Relaxed structures from a DFT study of F at the coherent interface of Ir(111) with Ru(0001)

They can include metastable forms and reference structures, such as a clean host or a free molecule. Learned potentials proposed many of the starting structures, and made any amorphous part.

A periodic cell (FIr71Ru48), relaxed in r2SCAN with the first 24 atoms held:
120
Lattice="8.1561 4.7089 0 -8.1561 4.7089 0 0 0 21.8295" pbc="T T T"
Ru -1.365 2.355 18.34
Ru 1.353 2.355 18.34
Ru 4.072 2.355 18.34
Ru -5.443 4.709 18.34
Ru -2.725 4.709 18.34
Ru -0.006 4.709 18.34
Ru 2.713 4.709 18.34
Ru 5.431 4.709 18.34
Ru 8.15 4.709 18.34
Ru -1.365 7.064 18.34
Ru 1.353 7.064 18.34
Ru 4.072 7.064 18.34
Ir -0.006 1.57 20.512
Ir 2.712 1.57 20.512
Ir -4.084 3.924 20.512
Ir -1.365 3.924 20.512
Ir 1.353 3.924 20.512
Ir 4.072 3.924 20.512
Ir 6.791 3.924 20.512
Ir -2.725 6.279 20.512
Ir -0.006 6.279 20.512
Ir 2.713 6.279 20.512
Ir 5.431 6.279 20.512
Ir 1.353 8.633 20.512
Ir 1.355 0.785 0.933
Ir -2.724 3.139 0.933
Ir -0.006 3.14 0.934
Ir 2.714 3.14 0.935
Ir 5.432 3.14 0.935
Ir -4.083 5.495 0.935
Ir -1.365 5.495 0.933
Ir 1.354 5.495 0.935
Ir 4.072 5.494 0.934
Ir 6.791 5.495 0.932
Ir -0.005 7.849 0.935
Ir 2.714 7.849 0.935
Ir -0.005 0.003 3.146
Ir -4.081 2.356 3.146
Ir 1.353 2.356 3.146
Ir 4.074 2.355 3.148
Ir -2.723 4.709 3.146
Ir -0.006 4.709 3.146
Ir 5.433 4.711 3.146
Ir 1.354 7.065 3.148
Ir -1.365 2.356 3.153
Ir -5.438 4.707 3.158
Ir 2.709 4.707 3.158
Ir -1.365 7.07 3.158
Ir -2.722 1.572 5.37
Ir -0.009 1.572 5.369
Ir 2.709 1.574 5.366
Ir -4.082 3.922 5.37
Ir -1.366 3.921 5.369
Ir 1.35 3.923 5.369
Ir 4.076 3.925 5.365
Ir 6.79 3.927 5.37
Ir -2.727 6.274 5.366
Ir -0.004 6.274 5.366
Ir 2.715 6.282 5.366
Ir 1.347 8.634 5.366
Ir -1.366 0.804 7.613
Ir 1.332 0.797 7.585
Ir -5.443 3.144 7.576
Ir -2.709 3.131 7.613
Ir -0.023 3.13 7.611
Ir 2.71 3.143 7.577
Ir 5.435 3.139 7.576
Ir -4.087 5.49 7.576
Ir -1.366 5.471 7.585
Ir 1.355 5.49 7.577
Ir 4.092 5.506 7.585
Ir -0.011 7.848 7.576
Ir 1.379 2.356 9.801
Ir 4.072 2.355 9.839
Ir -5.444 4.71 9.823
Ir -2.74 4.734 9.801
Ir 0.008 4.731 9.801
Ir 2.713 4.71 9.822
Ir 5.419 4.686 9.801
Ir -1.365 7.063 9.823
Ir 1.353 7.063 9.839
Ir 4.046 7.065 9.801
Ir 0.007 9.393 9.801
F -1.366 2.354 10.683
Ru 0.064 1.525 11.993
Ru 2.703 1.567 12
Ru -4.075 3.917 11.979
Ru 1.34 3.917 11.978
Ru 4.07 3.929 12
Ru 6.788 3.936 11.979
Ru -1.37 4.008 11.993
Ru 5.355 6.235 11.995
Ru -2.724 6.272 12.001
Ru -0.014 6.273 12
Ru 2.716 6.275 12
Ru 1.348 8.638 12.001
Ru -1.368 2.353 14.088
Ru 1.354 2.351 14.105
Ru 4.07 2.354 14.106
Ru -5.44 4.706 14.112
Ru -2.724 4.713 14.106
Ru -0.009 4.711 14.105
Ru 2.706 4.705 14.112
Ru 5.425 4.709 14.106
Ru 8.153 4.708 14.106
Ru -1.367 7.069 14.112
Ru 1.351 7.063 14.106
Ru 4.068 7.059 14.106
Ru -0.009 1.57 16.224
Ru 2.711 1.569 16.23
Ru -4.086 3.923 16.226
Ru -1.367 3.921 16.224
Ru 1.351 3.923 16.226
Ru 4.07 3.923 16.229
Ru 6.788 3.924 16.226
Ru -2.727 6.279 16.229
Ru -0.008 6.278 16.23
Ru 2.711 6.278 16.23
Ru 5.431 6.278 16.225
Ru 1.352 8.632 16.229

A periodic cell (FIr72Ru48), relaxed in r2SCAN with the first 24 atoms held:
121
Lattice="8.1561 4.7089 0 -8.1561 4.7089 0 0 0 21.8295" pbc="T T T"
Ru -1.365 2.355 18.34
Ru 1.353 2.355 18.34
Ru 4.072 2.355 18.34
Ru -5.443 4.709 18.34
Ru -2.725 4.709 18.34
Ru -0.006 4.709 18.34
Ru 2.713 4.709 18.34
Ru 5.431 4.709 18.34
Ru 8.15 4.709 18.34
Ru -1.365 7.064 18.34
Ru 1.353 7.064 18.34
Ru 4.072 7.064 18.34
Ir -0.006 1.57 20.512
Ir 2.712 1.57 20.512
Ir -4.084 3.924 20.512
Ir -1.365 3.924 20.512
Ir 1.353 3.924 20.512
Ir 4.072 3.924 20.512
Ir 6.791 3.924 20.512
Ir -2.725 6.279 20.512
Ir -0.006 6.279 20.512
Ir 2.713 6.279 20.512
Ir 5.431 6.279 20.512
Ir 1.353 8.633 20.512
Ir 1.354 0.785 0.925
Ir -2.723 3.14 0.921
Ir -0.005 3.14 0.921
Ir 2.713 3.14 0.921
Ir 5.432 3.14 0.921
Ir -4.083 5.494 0.921
Ir -1.365 5.495 0.921
Ir 1.354 5.496 0.921
Ir 4.073 5.494 0.921
Ir 6.792 5.495 0.921
Ir -0.005 7.849 0.921
Ir 2.714 7.85 0.921
Ir -1.364 2.356 3.129
Ir 1.355 2.355 3.128
Ir 4.074 2.356 3.129
Ir -5.442 4.71 3.128
Ir -2.723 4.711 3.128
Ir -0.005 4.711 3.128
Ir 2.715 4.71 3.128
Ir 5.432 4.711 3.128
Ir 8.152 4.71 3.128
Ir -1.363 7.063 3.128
Ir 1.355 7.064 3.129
Ir 4.074 7.063 3.128
Ir -0.004 1.569 5.341
Ir 2.713 1.57 5.341
Ir -4.093 3.929 5.33
Ir -1.367 3.925 5.34
Ir 1.353 3.914 5.33
Ir 4.074 3.925 5.34
Ir 6.8 3.929 5.329
Ir -2.723 6.28 5.34
Ir -0.006 6.277 5.34
Ir 2.713 6.277 5.341
Ir 5.43 6.28 5.34
Ir 1.354 8.635 5.341
Ir -2.738 3.148 7.535
Ir -0.01 3.142 7.546
Ir 2.719 3.141 7.545
Ir 5.447 3.148 7.533
Ir -4.079 5.498 7.545
Ir 1.354 5.478 7.535
Ir 6.788 5.497 7.545
Ir -0.004 7.845 7.545
Ir 2.712 7.843 7.546
Ir 1.354 0.786 7.56
Ir -1.363 5.495 7.552
Ir 4.074 5.495 7.552
Ir -1.392 2.371 9.737
Ir 4.103 2.373 9.735
Ir 1.354 7.032 9.737
Ir 1.355 2.357 9.81
Ir -5.441 4.709 9.81
Ir -2.727 4.712 9.795
Ir -0.005 4.705 9.796
Ir 2.714 4.705 9.795
Ir 5.436 4.712 9.795
Ir 8.15 4.709 9.81
Ir -1.361 7.066 9.795
Ir 4.069 7.066 9.796
Ru -0.254 1.711 11.872
Ru 2.962 1.714 11.866
Ru 1.352 8.347 11.871
Ru -2.744 1.599 11.988
Ru -4.096 3.928 11.984
Ru -1.402 3.926 11.989
Ru 1.351 3.912 11.984
Ru 4.106 3.926 11.989
Ru 6.798 3.928 11.982
Ru 0.009 6.247 11.988
Ru 2.696 6.246 11.989
Ru -2.706 6.307 11.989
F 1.358 0.787 12.577
Ru -1.379 2.362 14.127
Ru 4.083 2.361 14.128
Ru -2.731 4.712 14.109
Ru -0.009 4.702 14.108
Ru 2.712 4.702 14.109
Ru 5.436 4.713 14.108
Ru 1.353 7.048 14.127
Ru -1.36 7.065 14.108
Ru 4.064 7.064 14.108
Ru 1.35 2.443 14.22
Ru -5.369 4.662 14.22
Ru 8.071 4.664 14.222
Ru -0.019 1.577 16.247
Ru 2.723 1.576 16.247
Ru -4.07 3.916 16.246
Ru -1.37 3.928 16.236
Ru 1.353 3.941 16.246
Ru 4.075 3.929 16.236
Ru 6.775 3.915 16.247
Ru -2.719 6.279 16.236
Ru -0.01 6.273 16.235
Ru 2.714 6.273 16.236
Ru 5.424 6.279 16.235
Ru 1.353 8.619 16.247

A periodic cell (FIr72Ru48), relaxed in r2SCAN with the first 24 atoms held:
121
Lattice="8.1561 4.7089 0 -8.1561 4.7089 0 0 0 21.8295" pbc="T T T"
Ru -1.365 2.355 18.34
Ru 1.353 2.355 18.34
Ru 4.072 2.355 18.34
Ru -5.443 4.709 18.34
Ru -2.725 4.709 18.34
Ru -0.006 4.709 18.34
Ru 2.713 4.709 18.34
Ru 5.431 4.709 18.34
Ru 8.15 4.709 18.34
Ru -1.365 7.064 18.34
Ru 1.353 7.064 18.34
Ru 4.072 7.064 18.34
Ir -0.006 1.57 20.512
Ir 2.712 1.57 20.512
Ir -4.084 3.924 20.512
Ir -1.365 3.924 20.512
Ir 1.353 3.924 20.512
Ir 4.072 3.924 20.512
Ir 6.791 3.924 20.512
Ir -2.725 6.279 20.512
Ir -0.006 6.279 20.512
Ir 2.713 6.279 20.512
Ir 5.431 6.279 20.512
Ir 1.353 8.633 20.512
Ir 1.355 0.786 0.917
Ir -2.724 3.141 0.917
Ir -0.005 3.136 0.915
Ir 2.714 3.141 0.916
Ir 5.435 3.142 0.915
Ir -4.082 5.495 0.916
Ir -1.365 5.494 0.916
Ir 1.355 5.494 0.917
Ir 4.072 5.495 0.916
Ir 6.792 5.495 0.918
Ir -0.005 7.849 0.918
Ir 2.71 7.851 0.915
Ir -0.004 0.002 3.121
Ir -4.091 2.361 3.109
Ir -1.367 2.357 3.124
Ir 1.358 2.357 3.123
Ir 4.082 2.36 3.109
Ir -5.439 4.712 3.123
Ir -2.723 4.71 3.123
Ir -0.004 4.7 3.109
Ir 2.715 4.71 3.123
Ir 5.43 4.712 3.122
Ir -1.364 7.061 3.123
Ir 1.355 7.061 3.124
Ir -0.006 1.577 5.32
Ir 2.724 1.577 5.312
Ir -4.081 3.922 5.335
Ir -1.364 3.929 5.335
Ir 1.353 3.928 5.335
Ir 4.07 3.922 5.335
Ir 6.785 3.921 5.32
Ir -2.728 6.278 5.335
Ir -0.006 6.267 5.312
Ir 2.717 6.278 5.335
Ir 5.421 6.285 5.312
Ir 1.36 8.63 5.32
Ir 1.401 0.813 7.481
Ir -2.723 3.148 7.543
Ir 2.714 3.147 7.543
Ir -4.077 5.491 7.543
Ir -1.372 5.491 7.544
Ir 1.361 5.491 7.543
Ir 4.066 5.49 7.544
Ir 6.745 5.521 7.48
Ir -0.005 7.795 7.48
Ir -0.005 3.146 7.555
Ir 5.428 3.138 7.554
Ir 2.718 7.846 7.555
Ir 8.151 4.71 9.418
Ir 4.064 2.35 9.803
Ir -1.36 2.355 9.791
Ir 1.35 2.356 9.793
Ir -5.444 4.705 9.793
Ir -2.724 4.709 9.818
Ir -0.006 4.722 9.804
Ir 2.713 4.71 9.818
Ir 5.434 4.705 9.793
Ir -1.367 7.068 9.793
Ir 1.357 7.068 9.791
Ir 4.084 7.058 9.804
F 8.149 4.708 11.389
Ru 2.684 1.553 11.996
Ru -4.061 3.923 11.992
Ru -1.378 3.944 11.994
Ru 1.363 3.946 11.992
Ru 4.046 3.921 11.992
Ru -2.74 6.258 11.993
Ru -0.007 6.309 11.997
Ru 2.724 6.258 11.994
Ru 5.457 6.263 11.997
Ru -0.008 1.851 12.12
Ru 6.545 3.783 12.12
Ru 1.596 8.491 12.12
Ru 4.061 2.348 14.13
Ru -2.727 4.708 14.124
Ru -0.008 4.719 14.129
Ru 2.711 4.708 14.124
Ru 8.148 4.708 14.116
Ru 4.08 7.057 14.129
Ru -1.397 2.381 14.156
Ru 1.384 2.381 14.156
Ru -5.406 4.722 14.156
Ru 5.391 4.721 14.156
Ru -1.375 7.023 14.156
Ru 1.36 7.023 14.156
Ru -0.006 1.571 16.229
Ru 2.714 1.571 16.249
Ru -4.076 3.922 16.247
Ru -1.369 3.932 16.247
Ru 1.356 3.932 16.247
Ru 4.063 3.922 16.247
Ru 6.788 3.923 16.229
Ru -2.731 6.272 16.248
Ru -0.008 6.274 16.249
Ru 2.718 6.271 16.247
Ru 5.427 6.28 16.25
Ru 1.354 8.633 16.229

A periodic cell (FIr71Ru48), relaxed in r2SCAN with the first 24 atoms held:
120
Lattice="8.1561 4.7089 0 -8.1561 4.7089 0 0 0 21.8295" pbc="T T T"
Ru -1.365 2.355 18.34
Ru 1.353 2.355 18.34
Ru 4.072 2.355 18.34
Ru -5.443 4.709 18.34
Ru -2.725 4.709 18.34
Ru -0.006 4.709 18.34
Ru 2.713 4.709 18.34
Ru 5.431 4.709 18.34
Ru 8.15 4.709 18.34
Ru -1.365 7.064 18.34
Ru 1.353 7.064 18.34
Ru 4.072 7.064 18.34
Ir -0.006 1.57 20.512
Ir 2.712 1.57 20.512
Ir -4.084 3.924 20.512
Ir -1.365 3.924 20.512
Ir 1.353 3.924 20.512
Ir 4.072 3.924 20.512
Ir 6.791 3.924 20.512
Ir -2.725 6.279 20.512
Ir -0.006 6.279 20.512
Ir 2.713 6.279 20.512
Ir 5.431 6.279 20.512
Ir 1.353 8.633 20.512
Ir -2.724 3.14 0.94
Ir -0.006 3.14 0.93
Ir 2.714 3.14 0.932
Ir 5.432 3.145 0.945
Ir -6.798 5.491 0.945
Ir -4.082 5.495 0.93
Ir -1.365 5.494 0.93
Ir 1.35 5.492 0.945
Ir 4.073 5.495 0.93
Ir 6.792 5.495 0.93
Ir -0.005 7.849 0.932
Ir 2.714 7.848 0.93
Ir -1.365 2.357 3.15
Ir 1.352 2.36 3.148
Ir -5.441 4.709 3.15
Ir -2.723 4.708 3.15
Ir -0.006 4.709 3.15
Ir 2.72 4.711 3.149
Ir 5.433 4.711 3.15
Ir 8.146 4.711 3.149
Ir -4.085 7.059 3.149
Ir -1.361 7.06 3.148
Ir 1.359 7.069 3.149
Ir -4.081 2.356 3.15
Ir -2.725 1.586 5.384
Ir -0.028 1.581 5.378
Ir 2.709 1.565 5.363
Ir -6.801 3.929 5.363
Ir -4.069 3.916 5.384
Ir -1.379 3.916 5.384
Ir 1.351 3.929 5.363
Ir 4.078 3.922 5.363
Ir 6.785 3.923 5.362
Ir -2.726 6.254 5.378
Ir -0.003 6.274 5.363
Ir 2.733 6.29 5.377
Ir 1.352 0.785 7.577
Ir 0.004 3.141 7.564
Ir 2.713 3.139 7.575
Ir 5.431 3.138 7.577
Ir -4.089 5.5 7.563
Ir -1.359 5.501 7.564
Ir 1.355 5.494 7.575
Ir 4.069 5.485 7.564
Ir 6.794 5.486 7.563
Ir -0.006 7.848 7.575
Ir 2.703 7.85 7.564
F -2.726 3.138 8.121
Ir 1.361 2.356 9.825
Ir 4.068 2.359 9.824
Ir -5.42 4.697 9.804
Ir -0.027 4.696 9.805
Ir 2.712 4.703 9.823
Ir 5.433 4.735 9.804
Ir -1.36 7.069 9.825
Ir 1.348 7.065 9.823
Ir -0.004 9.411 9.824
Ir -1.322 2.331 9.853
Ir -2.723 4.758 9.853
Ir 4.029 7.038 9.856
Ru -0.015 1.572 11.971
Ru 2.708 1.566 11.996
Ru -4.087 3.923 12.005
Ru -1.367 3.923 12.007
Ru 1.35 3.926 11.998
Ru 4.073 3.922 11.997
Ru 6.785 3.922 11.996
Ru -2.727 6.27 11.971
Ru -0.006 6.275 11.997
Ru 2.717 6.281 11.973
Ru 5.429 6.276 12.005
Ru 1.352 8.635 11.997
Ru -1.367 2.353 14.112
Ru 1.351 2.353 14.102
Ru 4.072 2.353 14.102
Ru -5.443 4.707 14.102
Ru -2.727 4.709 14.112
Ru -0.008 4.708 14.103
Ru 2.711 4.709 14.102
Ru 5.43 4.71 14.102
Ru 8.149 4.71 14.102
Ru -1.368 7.062 14.102
Ru 1.353 7.062 14.102
Ru 4.071 7.063 14.112
Ru -0.006 1.569 16.226
Ru 2.709 1.568 16.23
Ru -4.088 3.924 16.232
Ru -1.365 3.925 16.231
Ru 1.352 3.925 16.23
Ru 4.071 3.923 16.229
Ru 6.787 3.922 16.23
Ru -2.726 6.279 16.226
Ru -0.006 6.277 16.23
Ru 2.71 6.277 16.225
Ru 5.429 6.275 16.232
Ru 1.352 8.633 16.229

A slab (FIr72Ru48), relaxed in r2SCAN with the first 24 atoms held:
121
Lattice="8.1561 4.7089 0 -8.1561 4.7089 0 0 0 32.53" pbc="T T F"
Ru -1.365 2.354 12.793
Ru 1.354 2.354 12.793
Ru 4.073 2.354 12.793
Ru -5.443 4.709 12.793
Ru -2.724 4.709 12.793
Ru -0.005 4.709 12.793
Ru 2.713 4.709 12.793
Ru 5.432 4.709 12.793
Ru 8.151 4.709 12.793
Ru -1.365 7.063 12.793
Ru 1.354 7.063 12.793
Ru 4.073 7.063 12.793
Ir -0.005 1.57 14.965
Ir 2.713 1.569 14.965
Ir -4.083 3.924 14.965
Ir -1.365 3.924 14.965
Ir 1.354 3.924 14.965
Ir 4.073 3.924 14.965
Ir 6.791 3.924 14.965
Ir -2.724 6.278 14.965
Ir -0.005 6.278 14.965
Ir 2.713 6.278 14.965
Ir 5.432 6.278 14.965
Ir 1.354 8.633 14.965
F 1.355 0.786 4.861
Ru 0.012 1.558 6.503
Ru 2.693 1.559 6.503
Ru -6.805 3.946 6.504
Ru -4.055 3.907 6.512
Ru -1.367 3.948 6.501
Ru 4.072 3.946 6.502
Ru 6.761 3.907 6.512
Ru 1.353 3.958 6.512
Ru -2.706 6.268 6.502
Ru -0.027 6.265 6.501
Ru 2.732 6.265 6.501
Ru 5.409 6.267 6.501
Ru -1.367 2.355 8.529
Ru 4.074 2.355 8.529
Ru -2.722 4.708 8.544
Ru -0.007 4.713 8.544
Ru 2.713 4.712 8.544
Ru 5.428 4.707 8.544
Ru -1.368 7.061 8.544
Ru 1.353 7.062 8.529
Ru 4.075 7.061 8.544
Ru 1.353 2.362 8.554
Ru -5.437 4.705 8.554
Ru 8.143 4.705 8.554
Ru -0.011 1.57 10.672
Ru 2.714 1.57 10.672
Ru -4.086 3.923 10.675
Ru -1.366 3.92 10.679
Ru 1.351 3.923 10.675
Ru 4.068 3.92 10.679
Ru 6.788 3.922 10.675
Ru -2.73 6.277 10.679
Ru -0.006 6.28 10.679
Ru 2.709 6.28 10.679
Ru 5.433 6.277 10.679
Ru 1.351 8.628 10.672
Ir 1.355 0.786 17.215
Ir -2.722 3.14 17.215
Ir -0.004 3.14 17.214
Ir 2.715 3.14 17.214
Ir 5.433 3.14 17.215
Ir -4.082 5.495 17.214
Ir -1.363 5.495 17.215
Ir 1.356 5.496 17.215
Ir 4.074 5.495 17.215
Ir 6.793 5.495 17.214
Ir -0.004 7.849 17.213
Ir 2.715 7.849 17.214
Ir -0.002 0.002 19.431
Ir -4.081 2.356 19.431
Ir -1.362 2.356 19.431
Ir 1.357 2.356 19.431
Ir 4.076 2.356 19.431
Ir -5.44 4.711 19.431
Ir -2.721 4.711 19.431
Ir -0.003 4.711 19.431
Ir 2.716 4.711 19.431
Ir 5.435 4.711 19.431
Ir -1.362 7.065 19.431
Ir 1.357 7.065 19.431
Ir -2.722 1.571 21.658
Ir -0.003 1.571 21.657
Ir 2.716 1.571 21.657
Ir -6.8 3.926 21.657
Ir -4.081 3.926 21.657
Ir -1.362 3.926 21.658
Ir 1.356 3.926 21.657
Ir 4.075 3.926 21.658
Ir 6.794 3.926 21.657
Ir -2.722 6.28 21.658
Ir -0.003 6.28 21.658
Ir 2.716 6.28 21.658
Ir -1.362 0.787 23.865
Ir 1.357 0.787 23.866
Ir -5.44 3.141 23.865
Ir -2.721 3.141 23.865
Ir -0.002 3.141 23.865
Ir 2.716 3.141 23.865
Ir 5.435 3.142 23.866
Ir -4.081 5.496 23.865
Ir -1.362 5.496 23.865
Ir 1.357 5.496 23.865
Ir 4.076 5.496 23.865
Ir -0.002 7.85 23.865
Ir -0.003 0.002 26.035
Ir -4.08 2.357 26.036
Ir -1.362 2.357 26.036
Ir 1.357 2.357 26.036
Ir 4.076 2.357 26.035
Ir -5.439 4.711 26.036
Ir -2.721 4.711 26.036
Ir -0.002 4.711 26.036
Ir 2.716 4.711 26.036
Ir 5.435 4.711 26.036
Ir -1.362 7.066 26.036
Ir 1.357 7.066 26.036

A slab (FIr72Ru48), relaxed in r2SCAN with the first 24 atoms held:
121
Lattice="8.1561 4.7089 0 -8.1561 4.7089 0 0 0 32.53" pbc="T T F"
Ru -1.365 2.354 12.793
Ru 1.354 2.354 12.793
Ru 4.073 2.354 12.793
Ru -5.443 4.709 12.793
Ru -2.724 4.709 12.793
Ru -0.005 4.709 12.793
Ru 2.713 4.709 12.793
Ru 5.432 4.709 12.793
Ru 8.151 4.709 12.793
Ru -1.365 7.063 12.793
Ru 1.354 7.063 12.793
Ru 4.073 7.063 12.793
Ir -0.005 1.57 14.965
Ir 2.713 1.569 14.965
Ir -4.083 3.924 14.965
Ir -1.365 3.924 14.965
Ir 1.354 3.924 14.965
Ir 4.073 3.924 14.965
Ir 6.791 3.924 14.965
Ir -2.724 6.278 14.965
Ir -0.005 6.278 14.965
Ir 2.713 6.278 14.965
Ir 5.432 6.278 14.965
Ir 1.354 8.633 14.965
F -0.003 7.847 4.862
Ru -2.726 1.59 6.502
Ru -0.006 1.601 6.512
Ru 2.712 1.589 6.502
Ru -4.066 3.911 6.502
Ru -1.385 3.909 6.502
Ru 1.372 3.909 6.502
Ru 4.051 3.911 6.502
Ru -2.754 6.259 6.512
Ru -0.008 6.297 6.503
Ru 2.741 6.259 6.512
Ru -1.349 8.62 6.503
Ru 1.335 8.62 6.502
Ru -1.366 2.357 8.544
Ru 1.354 2.356 8.545
Ru 4.069 2.351 8.544
Ru -5.442 4.708 8.529
Ru -2.728 4.705 8.544
Ru -0.007 4.706 8.528
Ru 2.716 4.704 8.544
Ru 5.43 4.708 8.529
Ru 4.075 7.061 8.545
Ru -0.006 0.006 8.554
Ru -1.372 7.058 8.554
Ru 1.36 7.058 8.554
Ru -0.008 1.567 10.675
Ru 2.709 1.565 10.679
Ru -4.089 3.922 10.679
Ru -1.366 3.925 10.679
Ru 1.35 3.924 10.678
Ru 4.073 3.922 10.679
Ru 6.786 3.923 10.672
Ru -2.727 6.276 10.675
Ru -0.008 6.273 10.672
Ru 2.711 6.276 10.675
Ru 5.431 6.274 10.678
Ru 1.354 8.633 10.672
Ir -1.363 0.787 17.214
Ir 1.356 0.787 17.214
Ir -5.441 3.142 17.214
Ir -2.722 3.142 17.215
Ir -0.004 3.143 17.216
Ir 2.715 3.142 17.215
Ir 5.434 3.142 17.214
Ir -4.083 5.496 17.216
Ir -1.363 5.497 17.214
Ir 1.356 5.496 17.214
Ir 4.075 5.496 17.216
Ir -0.004 7.851 17.216
Ir -0.002 0.005 19.432
Ir -4.081 2.359 19.431
Ir -1.362 2.359 19.431
Ir 1.357 2.359 19.431
Ir 4.076 2.359 19.431
Ir -5.44 4.714 19.431
Ir -2.721 4.713 19.431
Ir -0.003 4.713 19.431
Ir 2.716 4.713 19.431
Ir 5.435 4.714 19.431
Ir -1.362 7.068 19.432
Ir 1.357 7.068 19.432
Ir -2.721 1.575 21.659
Ir -0.003 1.575 21.658
Ir 2.715 1.575 21.659
Ir -6.8 3.93 21.658
Ir -4.081 3.929 21.659
Ir -1.362 3.93 21.659
Ir 1.356 3.93 21.659
Ir 4.075 3.929 21.659
Ir 6.794 3.93 21.658
Ir -2.722 6.284 21.658
Ir -0.003 6.284 21.658
Ir 2.716 6.284 21.658
Ir -1.362 0.791 23.866
Ir 1.357 0.791 23.866
Ir -5.44 3.146 23.866
Ir -2.721 3.146 23.866
Ir -0.003 3.146 23.866
Ir 2.716 3.146 23.866
Ir 5.435 3.146 23.866
Ir -4.08 5.5 23.866
Ir -1.362 5.5 23.866
Ir 1.357 5.5 23.866
Ir 4.075 5.5 23.866
Ir -0.003 7.855 23.867
Ir -0.002 0.008 26.037
Ir -4.08 2.361 26.037
Ir -1.362 2.361 26.037
Ir 1.357 2.361 26.037
Ir 4.076 2.361 26.037
Ir -5.44 4.716 26.037
Ir -2.721 4.716 26.037
Ir -0.002 4.716 26.037
Ir 2.716 4.716 26.037
Ir 5.435 4.716 26.037
Ir -1.362 7.07 26.037
Ir 1.357 7.07 26.037

A slab (FIr72Ru48), relaxed in r2SCAN with the first 24 atoms held:
121
Lattice="8.1561 4.7089 0 -8.1561 4.7089 0 0 0 32.53" pbc="T T F"
Ru -1.365 2.354 12.793
Ru 1.354 2.354 12.793
Ru 4.073 2.354 12.793
Ru -5.443 4.709 12.793
Ru -2.724 4.709 12.793
Ru -0.005 4.709 12.793
Ru 2.713 4.709 12.793
Ru 5.432 4.709 12.793
Ru 8.151 4.709 12.793
Ru -1.365 7.063 12.793
Ru 1.354 7.063 12.793
Ru 4.073 7.063 12.793
Ir -0.005 1.57 14.965
Ir 2.713 1.569 14.965
Ir -4.083 3.924 14.965
Ir -1.365 3.924 14.965
Ir 1.354 3.924 14.965
Ir 4.073 3.924 14.965
Ir 6.791 3.924 14.965
Ir -2.724 6.278 14.965
Ir -0.005 6.278 14.965
Ir 2.713 6.278 14.965
Ir 5.432 6.278 14.965
Ir 1.354 8.633 14.965
F 8.15 4.709 4.874
Ru -0.007 1.558 6.494
Ru 2.75 1.59 6.51
Ru -4.071 3.932 6.505
Ru -1.381 3.932 6.505
Ru 1.367 3.93 6.505
Ru 4.057 3.931 6.505
Ru 6.796 3.928 6.494
Ru -0.007 6.233 6.51
Ru -2.726 6.261 6.505
Ru 2.712 6.26 6.505
Ru 5.392 6.3 6.51
Ru 1.344 8.637 6.495
Ru -1.36 2.358 8.536
Ru 1.348 2.358 8.537
Ru 4.07 2.353 8.545
Ru -5.443 4.702 8.537
Ru -2.725 4.708 8.547
Ru -0.006 4.71 8.545
Ru 2.712 4.708 8.547
Ru 5.43 4.701 8.536
Ru -1.372 7.065 8.536
Ru 1.36 7.065 8.536
Ru 4.074 7.062 8.545
Ru 8.149 4.708 8.572
Ru -0.008 1.569 10.674
Ru 2.71 1.567 10.678
Ru -4.091 3.923 10.675
Ru -1.366 3.918 10.675
Ru 1.35 3.917 10.675
Ru 4.075 3.924 10.675
Ru 6.787 3.921 10.674
Ru -2.723 6.28 10.675
Ru -0.008 6.278 10.678
Ru 2.708 6.28 10.675
Ru 5.43 6.276 10.678
Ru 1.353 8.631 10.674
Ir 1.356 0.785 17.215
Ir -2.722 3.14 17.215
Ir -0.004 3.14 17.214
Ir 2.715 3.14 17.215
Ir 5.434 3.14 17.213
Ir -4.082 5.494 17.215
Ir -1.363 5.495 17.215
Ir 1.356 5.495 17.215
Ir 4.075 5.494 17.215
Ir 6.793 5.494 17.215
Ir -0.004 7.849 17.215
Ir 2.715 7.849 17.214
Ir -0.002 0.001 19.431
Ir -4.08 2.356 19.431
Ir -1.361 2.356 19.431
Ir 1.357 2.356 19.431
Ir 4.076 2.356 19.431
Ir -5.439 4.71 19.431
Ir -2.721 4.71 19.43
Ir -0.002 4.71 19.431
Ir 2.717 4.71 19.43
Ir 5.435 4.71 19.431
Ir -1.361 7.065 19.431
Ir 1.357 7.065 19.431
Ir -2.721 1.571 21.658
Ir -0.003 1.57 21.658
Ir 2.716 1.571 21.658
Ir -6.799 3.925 21.658
Ir -4.08 3.925 21.658
Ir -1.362 3.925 21.658
Ir 1.357 3.925 21.658
Ir 4.075 3.925 21.658
Ir 6.794 3.925 21.657
Ir -2.721 6.279 21.658
Ir -0.002 6.28 21.658
Ir 2.716 6.279 21.658
Ir -1.361 0.786 23.866
Ir 1.357 0.786 23.866
Ir -5.439 3.141 23.866
Ir -2.721 3.141 23.866
Ir -0.002 3.14 23.866
Ir 2.717 3.141 23.866
Ir 5.436 3.141 23.866
Ir -4.08 5.495 23.866
Ir -1.361 5.495 23.866
Ir 1.357 5.495 23.866
Ir 4.076 5.495 23.866
Ir -0.002 7.849 23.866
Ir -0.002 0.001 26.036
Ir -4.08 2.356 26.036
Ir -1.361 2.356 26.036
Ir 1.358 2.356 26.036
Ir 4.076 2.356 26.036
Ir -5.439 4.71 26.036
Ir -2.72 4.71 26.036
Ir -0.002 4.71 26.036
Ir 2.717 4.71 26.036
Ir 5.435 4.71 26.036
Ir -1.361 7.065 26.036
Ir 1.358 7.065 26.036
